Crystal record: LuCdPO (R-3m)

LuCdPO was derived from LuZnPO (R-3m; itself a constructed crystal) by replacing Zn by Cd.

Method
r2SCAN: meta-GGA DFT (our DFT code), gave the structure
HSE06: hybrid DFT (our DFT code), at the r2SCAN geometry
PBEsol: plane-wave DFT (our DFT code), relaxed for itself

Computing times, on virtual CPUs of a shared AMD EPYC server
Method | k-points | One run
r2SCAN (our DFT code) | 8×8×8 | 74 s on 1 CPU
PBEsol (our DFT code) | 8×8×8 | 52 s on 1 CPU
r2SCAN+D3(BJ)-ATM (our DFT code) | 8×8×8 | 55 s on 1 CPU
TASK (VASP) | 8×8×8 | not given
HSE06 (our DFT code) | 5×5×5 | 60 s on 2 CPUs
HSE12 (our DFT code) | 5×5×5 | 62 s on 2 CPUs
One run is the wall time to compute the 8-atom cell from scratch, at fixed geometry with those k-points, plus any analysis of its bands, orbitals and charges, which differs between methods.

The formation energy's elemental references include orthorhombic P.

Structure
The crystal is trigonal (R-3m). Its primitive cell in fractional coordinates:
a, b, c = 3.982, 3.982, 10.551 Å; α, β, γ = 100.88°, 100.88°, 60°
O 0.1931 0.1931 0.5793
O 0.8069 0.8069 0.4207
P 0.3971 0.3971 0.1914
P 0.6029 0.6029 0.8086
Cd 0.3023 0.3023 0.907
Cd 0.6977 0.6977 0.093
Lu 0.1237 0.1237 0.3712
Lu 0.8763 0.8763 0.6288

Stability
At 0 K, r2SCAN finds no imaginary vibration at the zone centre.

Properties
Property | Method and value
Band gap (eV) | r2SCAN gives 0.82, HSE06 gives 1.21, PBEsol gives 0.40
Formation energy (eV/atom) | r2SCAN gives −1.854, PBEsol gives −1.689
Volume per atom (Å³) | r2SCAN gives 17.67, PBEsol gives 17.22
Bulk modulus (GPa) | PBEsol gives 99
Harmonic-mean electron mass (m_e) | r2SCAN gives 0.292, PBEsol gives 0.255
Harmonic-mean hole mass (m_e) | r2SCAN gives 0.42, PBEsol gives 0.40

In r2SCAN the gap is indirect; the valence edge is mainly P p. TASK in the program VASP disagrees on the band gap, giving 1.56 eV.